Relaxed structures: I-42d ZnSnP2(110) on F-43m ZnSe(110)

1 cell of ZnSnP2(110) on 2 of ZnSe(110), with [1-11] along [1-1-2]; the film is strained by +0.2% and +0.0% in the plane and +0.0% along its normal. The learned potential PET-MAD placed the film on the substrate, for up to three pairs of terminations. DFT then relaxed up to 6 Å on each side of the interface, with the rest of the substrate held and the rest of the film rigid, and the same atoms of each slab alone.

The interface (24 P, 20 Se, 12 Sn and 32 Zn atoms), relaxed in r2SCAN+rVV10:
88
Lattice="3.9914 5.6447 0 -3.9914 5.6447 0 0 0 56" pbc="T T F"
Se -0.003 4.356 6.892
Se -0.003 10.001 6.892
Zn -2 3.236 7.525
Zn 1.991 3.236 7.525
Zn 0.001 5.633 8.961
Zn 0.001 11.277 8.961
Se -1.996 7.052 9.062
Se 1.995 7.052 9.062
Se 0 4.252 11.017
Se 0 9.897 11.017
Zn -1.994 2.833 11.061
Zn 1.997 2.833 11.061
Zn 0 0 13.031
Zn 0 5.645 13.031
Se -1.996 7.056 13.031
Se 1.996 7.056 13.031
Zn -1.996 2.822 15.026
Zn 1.996 2.822 15.026
Se 0 4.234 15.026
Se 0 9.878 15.026
Zn 0 0 17.022
Zn 0 5.645 17.022
Se -1.996 7.056 17.022
Se 1.996 7.056 17.022
Zn -1.996 2.822 19.018
Zn 1.996 2.822 19.018
Se 0 4.234 19.018
Se 0 9.878 19.018
Zn -3.986 5.646 21.01
Zn -0.004 5.646 21.012
Se -1.995 7.057 21.007
Se 1.996 7.052 21.008
Zn -2 2.861 22.966
Se 0.009 4.24 23.008
Zn -1.99 8.456 23.011
Se -0.007 9.89 23.004
Se 2.005 7.006 24.941
Se -2.002 7.065 25.001
Zn -3.919 5.555 25.088
Zn -0.065 5.601 25.056
P 0.096 4.193 26.921
Zn -1.939 8.479 27.049
P -0.104 9.921 27.003
Sn 1.937 8.535 27.082
P -2.094 7.019 28.894
Zn 0.005 11.229 28.95
Sn 0 5.635 28.991
P 2.1 7.018 29.072
P 0.087 9.852 30.88
Sn -1.992 8.439 30.969
Zn 1.992 8.441 30.974
P -0.086 4.203 31.056
P 1.908 7.025 32.873
Zn 0.001 5.613 32.96
P -1.907 7.024 33.045
Sn 0.001 11.263 32.959
P 0.088 4.2 34.865
Sn 1.996 8.44 34.949
Zn -1.994 8.437 34.95
P -0.087 9.849 35.036
Sn 0.001 5.618 36.94
P -2.083 7.025 36.855
Zn 0.001 11.258 36.941
P 2.085 7.024 37.026
P 0.088 9.845 38.846
Sn -1.996 8.44 38.931
Zn 1.998 8.437 38.932
P -0.087 4.204 39.017
P 1.908 7.025 40.836
Zn 0.001 5.613 40.923
Sn 0.001 11.263 40.922
P -1.907 7.024 41.008
P 0.088 4.2 42.828
Zn -1.994 8.437 42.913
Sn 1.996 8.44 42.912
P -0.087 9.849 42.999
P -2.082 7.041 44.811
Sn -0.007 5.619 44.893
Zn 0.004 11.27 44.886
P 2.076 7.038 45.011
P 0.12 9.825 46.799
Sn -1.987 8.467 46.907
P -0.105 4.193 46.969
Zn 2 8.371 47.026
Sn -0.084 0.35 48.489
Zn 0.054 5.979 48.468
P -1.942 7.144 49.052
P 1.913 7.197 49.117

The strained slab of I-42d ZnSnP2(110) alone (24 P, 12 Sn and 12 Zn atoms), relaxed in r2SCAN+rVV10:
48
Lattice="3.9914 5.6447 0 -3.9914 5.6447 0 0 0 35.84" pbc="T T F"
P -0.094 10.034 6.732
P 0.06 4.33 6.801
Sn -2.086 3.193 7.382
Zn 2.045 3.183 7.413
Zn 0.018 11.195 8.839
Sn 0.005 5.648 8.941
P -2.1 7.028 8.884
P 2.123 7.001 9.053
P 0.079 9.861 10.845
P -0.092 4.227 11.038
Sn -2.008 8.447 10.966
Zn 1.999 8.453 10.973
Zn -0.005 5.615 12.945
P 1.902 7.027 12.859
Sn -0.005 11.264 12.944
P -1.912 7.026 13.03
P 0.082 4.202 14.85
Zn -2 8.439 14.936
Sn 1.99 8.442 14.935
P -0.093 9.85 15.021
P -2.089 7.027 16.84
Sn -0.005 5.62 16.926
Zn -0.005 11.26 16.927
P 2.079 7.026 17.012
P 0.082 9.847 18.831
Sn -2.001 8.442 18.916
Zn 1.992 8.439 18.917
P -0.093 4.206 19.003
P 1.902 7.027 20.821
Zn -0.005 5.615 20.908
Sn -0.005 11.264 20.907
P -1.912 7.026 20.993
P 0.082 4.202 22.813
Zn -2 8.439 22.898
Sn 1.99 8.442 22.897
P -0.093 9.85 22.984
P -2.088 7.043 24.796
Sn -0.013 5.62 24.879
Zn -0.002 11.272 24.871
P 2.07 7.04 24.996
P 0.114 9.827 26.784
Sn -1.993 8.469 26.892
P -0.111 4.195 26.954
Zn 1.995 8.373 27.011
Sn -0.09 0.352 28.474
Zn 0.048 5.981 28.453
P -1.948 7.146 29.037
P 1.907 7.199 29.102
